Relaxed structures from a DFT study of Cl on C's site in SiC (P63mc)

They can include metastable forms and reference structures, such as a clean host or a free molecule. Learned potentials proposed many of the starting structures, and made any amorphous part.

A periodic cell (C199ClSi200, charge +1), relaxed in r2SCAN:
400
Lattice="15.3893 0 0 -7.6947 13.3275 0 0 0 20.1545" pbc="T T T"
Si 6.156 0 -0.002
Si 9.233 0 -0.002
Si -4.618 7.997 -0.001
Si 4.617 7.997 -0.001
Si 7.694 7.997 -0.001
Si -6.156 10.661 -0.001
Si -3.079 10.662 -0.001
Si 0 10.662 -0.002
Si 3.078 10.662 -0.001
Si 6.156 10.661 -0.001
C 6.155 0 1.888
C 9.233 0 1.888
C 1.54 2.664 1.884
C 4.619 2.666 1.885
C 7.694 2.666 1.888
C 10.77 2.666 1.885
C 13.849 2.664 1.884
C 0 5.333 1.883
C 3.08 5.332 1.885
C 6.156 5.332 1.888
C 9.233 5.332 1.888
C 12.309 5.332 1.885
C -4.618 7.997 1.889
C -1.541 7.998 1.885
C 1.54 7.998 1.885
C 4.617 7.997 1.889
C 7.694 7.996 1.89
C -6.156 10.661 1.889
C -3.079 10.662 1.889
C 0 10.662 1.888
C 3.078 10.662 1.889
C 6.156 10.661 1.889
C -4.617 13.325 1.886
C 4.616 13.325 1.886
C 7.694 13.325 1.886
Si 0 1.773 2.501
Si 3.083 1.774 2.504
Si 6.157 1.776 2.515
Si 9.232 1.776 2.515
Si 12.305 1.774 2.504
Si -1.542 4.445 2.501
Si 1.541 4.445 2.501
Si 4.619 4.443 2.512
Si 7.694 4.443 2.517
Si 10.77 4.443 2.512
Si -3.079 7.11 2.515
Si 0 7.114 2.505
Si 3.079 7.11 2.515
Si 6.156 7.109 2.518
Si 9.233 7.109 2.518
Si -4.617 9.773 2.518
Si -1.539 9.775 2.515
Si 1.539 9.775 2.515
Si 4.616 9.773 2.518
Si 7.694 9.772 2.518
Si -6.155 12.437 2.514
Si -3.076 12.437 2.515
Si 0 12.439 2.515
Si 3.076 12.437 2.515
Si 6.155 12.437 2.514
C 0 1.774 4.403
C 3.088 1.77 4.403
C 6.157 1.776 4.412
C 9.232 1.776 4.412
C 12.3 1.77 4.403
C -1.541 4.443 4.402
C 1.541 4.443 4.402
C 4.619 4.441 4.41
C 7.694 4.442 4.414
C 10.77 4.441 4.41
C -3.078 7.108 4.412
C 0 7.119 4.403
C 3.078 7.108 4.412
C 6.155 7.108 4.415
C 9.234 7.108 4.415
C -4.617 9.773 4.415
C -1.539 9.775 4.411
C 1.539 9.775 4.411
C 4.616 9.773 4.415
C 7.694 9.773 4.416
C -6.155 12.438 4.414
C -3.076 12.437 4.413
C 0 12.441 4.41
C 3.076 12.437 4.413
C 6.155 12.438 4.414
Si 6.158 -0.001 5.034
Si 9.231 -0.001 5.034
Si 1.556 2.656 4.982
Si 4.624 2.666 5.029
Si 7.694 2.666 5.033
Si 10.764 2.666 5.029
Si 13.833 2.656 4.982
Si 3.085 5.333 5.026
Si 6.157 5.332 5.035
Si 9.231 5.332 5.035
Si 12.304 5.333 5.026
Si 0 5.351 4.987
Si -4.617 7.997 5.039
Si -1.542 8.002 5.034
Si 1.542 8.002 5.034
Si 4.617 7.997 5.039
Si 7.694 7.996 5.038
Si -3.077 10.66 5.036
Si 0 10.665 5.032
Si 3.076 10.66 5.036
Si 6.155 10.658 5.036
Si 9.234 10.658 5.036
Si -4.612 13.32 5.03
Si 4.612 13.32 5.03
Si 7.694 13.32 5.028
C 6.157 0 6.924
C 9.232 0 6.924
C 1.553 2.655 6.901
C 4.618 2.662 6.923
C 7.694 2.664 6.924
C 10.771 2.662 6.923
C 13.835 2.655 6.901
C 0 5.345 6.901
C 3.081 5.328 6.919
C 6.156 5.33 6.926
C 9.233 5.33 6.926
C 12.307 5.328 6.919
C -4.615 7.996 6.929
C -1.537 7.996 6.923
C 1.536 7.996 6.923
C 4.614 7.996 6.929
C 7.694 7.996 6.928
C -6.155 10.661 6.928
C -3.075 10.661 6.925
C 0 10.668 6.916
C 3.075 10.661 6.925
C 6.155 10.661 6.928
C -7.695 13.326 6.93
C -4.614 13.326 6.924
C 4.613 13.326 6.924
Si 0 3.554 7.216
Si 1.545 0.87 7.543
Si 13.844 0.87 7.543
Si 3.094 3.56 7.542
Si 12.294 3.56 7.542
Si 4.623 0.884 7.555
Si 7.694 0.888 7.557
Si 10.765 0.884 7.555
Si 6.161 3.556 7.554
Si 9.228 3.556 7.554
Si -1.556 6.227 7.553
Si 1.555 6.227 7.553
Si 4.621 6.222 7.559
Si 7.694 6.22 7.558
Si 10.767 6.222 7.559
Si -3.076 8.886 7.569
Si 0 8.897 7.556
Si 3.075 8.886 7.569
Si 6.154 8.882 7.56
Si 9.234 8.882 7.56
Si -4.613 11.542 7.556
Si -1.537 11.55 7.558
Si 1.537 11.55 7.558
Si 4.612 11.542 7.556
Si 7.694 11.539 7.559
C 1.551 0.854 9.448
C 13.838 0.854 9.448
C 3.105 3.553 9.449
C 12.284 3.553 9.449
C -1.592 6.232 9.428
C 1.592 6.232 9.428
C 0 8.926 9.436
C 4.623 0.885 9.454
C 7.694 0.89 9.454
C 10.766 0.885 9.454
Cl 0 3.566 9.464
C 6.166 3.557 9.451
C 9.223 3.557 9.451
C 4.619 6.217 9.454
C 7.694 6.219 9.453
C 10.769 6.217 9.454
C -3.075 8.894 9.46
C 3.075 8.894 9.46
C 6.155 8.881 9.454
C 9.234 8.881 9.454
C -4.613 11.537 9.452
C 4.613 11.537 9.452
C 7.694 11.546 9.454
C -1.541 11.556 9.453
C 1.541 11.556 9.453
Si 4.66 2.655 10.087
Si 7.694 2.663 10.081
Si 10.729 2.655 10.087
Si -3.085 5.344 10.088
Si 3.085 5.344 10.088
Si 6.158 5.337 10.081
Si 9.23 5.337 10.081
Si -4.609 8.001 10.08
Si -1.508 8.013 10.111
Si 1.507 8.013 10.111
Si 4.609 8.001 10.08
Si 7.694 7.995 10.079
Si -3.072 10.656 10.081
Si 0 10.676 10.078
Si 3.072 10.656 10.081
Si 6.153 10.652 10.08
Si 9.236 10.652 10.08
Si -4.583 13.287 10.086
Si -1.531 13.322 10.082
Si 1.531 13.322 10.082
Si 4.583 13.287 10.086
Si 7.694 13.304 10.093
Si 1.849 2.481 10.205
Si 13.54 2.481 10.205
Si 0 6.018 10.334
C 6.157 0.002 11.97
C 9.232 0.002 11.97
C 1.554 2.653 11.991
C 4.626 2.665 11.972
C 7.694 2.666 11.968
C 10.763 2.665 11.972
C 13.834 2.653 11.991
C -3.077 5.332 11.97
C 0 5.301 12.03
C 3.076 5.332 11.97
C 6.156 5.331 11.968
C 9.233 5.331 11.968
C -1.573 8.027 11.997
C 1.572 8.027 11.997
C 4.622 7.996 11.968
C 7.694 7.996 11.967
C 10.767 7.996 11.968
C -6.155 10.66 11.967
C -3.08 10.67 11.97
C 0 10.665 11.971
C 3.08 10.67 11.97
C 6.155 10.66 11.967
C -4.611 13.321 11.971
C 4.611 13.321 11.971
C 7.694 13.323 11.969
Si 0 1.763 12.609
Si 3.112 1.757 12.627
Si 6.164 1.775 12.606
Si 9.225 1.775 12.606
Si 12.277 1.757 12.627
Si -1.543 4.448 12.613
Si 1.542 4.448 12.613
Si 4.621 4.446 12.603
Si 7.694 4.444 12.601
Si 10.768 4.446 12.603
Si -3.084 7.123 12.609
Si 0 7.145 12.56
Si 3.083 7.123 12.609
Si 6.157 7.11 12.598
Si 9.232 7.11 12.598
Si -4.612 9.771 12.6
Si -1.548 9.784 12.613
Si 1.547 9.784 12.613
Si 4.612 9.771 12.6
Si 7.694 9.771 12.599
Si -6.151 12.429 12.604
Si -3.071 12.434 12.605
Si 0 12.437 12.602
Si 3.07 12.434 12.605
Si 6.151 12.429 12.604
C 0 1.778 14.492
C 3.082 1.774 14.505
C 6.157 1.778 14.497
C 9.232 1.778 14.497
C 12.307 1.774 14.505
C -1.544 4.441 14.498
C 1.543 4.441 14.498
C 4.618 4.442 14.495
C 7.694 4.443 14.494
C 10.771 4.442 14.495
C -3.08 7.107 14.501
C 0 7.121 14.489
C 3.079 7.107 14.501
C 6.156 7.109 14.493
C 9.233 7.109 14.493
C -4.616 9.774 14.495
C -1.538 9.782 14.504
C 1.538 9.782 14.504
C 4.615 9.774 14.495
C 7.694 9.774 14.493
C -6.155 12.439 14.495
C -3.077 12.44 14.497
C 0 12.442 14.497
C 3.077 12.44 14.497
C 6.155 12.439 14.495
Si 6.157 0 15.121
Si 9.232 0 15.121
Si -1.541 2.669 15.122
Si 1.54 2.669 15.122
Si 4.622 2.668 15.124
Si 7.694 2.668 15.12
Si 10.766 2.668 15.124
Si 0 5.345 15.109
Si 3.08 5.333 15.122
Si 6.157 5.333 15.118
Si 9.232 5.333 15.118
Si 12.308 5.333 15.122
Si -4.617 7.996 15.119
Si -1.535 8 15.116
Si 1.534 8 15.116
Si 4.616 7.996 15.119
Si 7.694 7.996 15.117
Si -6.155 10.659 15.118
Si -3.077 10.662 15.122
Si 0 10.666 15.125
Si 3.077 10.662 15.122
Si 6.155 10.659 15.118
Si -4.615 13.322 15.125
Si 4.614 13.322 15.125
Si 7.694 13.325 15.119
C 0 0 17.005
C 3.077 -0.001 17.009
C 6.155 0.001 17.008
C 9.233 0.001 17.008
C 12.311 -0.001 17.009
C -1.539 2.665 17.006
C 1.539 2.665 17.006
C 4.617 2.666 17.009
C 7.694 2.666 17.007
C 10.771 2.666 17.009
C -3.079 5.331 17.009
C 0 5.333 17.002
C 3.079 5.331 17.009
C 6.156 5.332 17.006
C 9.233 5.332 17.006
C -4.618 7.998 17.007
C -1.54 7.999 17.008
C 1.54 7.999 17.008
C 4.618 7.998 17.007
C 7.694 7.997 17.006
C -6.156 10.662 17.006
C -3.079 10.663 17.009
C 0 10.665 17.012
C 3.079 10.663 17.009
C 6.156 10.662 17.006
Si 1.539 0.888 17.636
Si 4.617 0.888 17.637
Si 7.694 0.889 17.637
Si 10.771 0.888 17.637
Si 13.85 0.888 17.636
Si 0 3.558 17.632
Si 3.078 3.556 17.636
Si 6.157 3.556 17.637
Si 9.232 3.556 17.637
Si 12.31 3.556 17.636
Si -1.539 6.222 17.633
Si 1.538 6.222 17.633
Si 4.617 6.221 17.636
Si 7.694 6.221 17.636
Si 10.771 6.221 17.636
Si -3.078 8.885 17.636
Si 0 8.886 17.636
Si 3.078 8.885 17.636
Si 6.156 8.885 17.636
Si 9.233 8.885 17.636
Si -4.617 11.549 17.638
Si 4.617 11.549 17.638
Si 7.694 11.549 17.635
Si -1.539 11.551 17.639
Si 1.539 11.551 17.639
C 1.538 0.888 19.53
C 4.616 0.889 19.531
C 7.694 0.889 19.532
C 10.772 0.889 19.531
C 13.85 0.888 19.53
C 0 3.555 19.529
C 3.078 3.554 19.53
C 6.156 3.555 19.531
C 9.233 3.555 19.531
C 12.311 3.554 19.53
C -1.54 6.22 19.529
C 1.539 6.22 19.529
C 4.618 6.221 19.531
C 7.694 6.22 19.531
C 10.771 6.221 19.531
C -3.079 8.886 19.532
C 0 8.886 19.532
C 3.079 8.886 19.532
C 6.156 8.885 19.532
C 9.233 8.885 19.532
C -4.618 11.55 19.532
C 4.617 11.55 19.532
C 7.694 11.55 19.531
C -1.54 11.551 19.533
C 1.539 11.551 19.533
Si -1.54 2.665 20.147
Si 1.539 2.665 20.147
Si 4.618 2.666 20.15
Si 10.771 2.666 20.15
Si -3.079 5.333 20.148
Si 0 5.333 20.146
Si 3.079 5.333 20.148
Si -1.54 7.998 20.15
Si 1.539 7.998 20.15
Si -7.695 13.326 20.149
Si 7.694 2.666 20.152
Si 6.156 5.332 20.152
Si 9.233 5.332 20.152
Si -4.617 13.326 20.15
Si 4.616 13.326 20.15
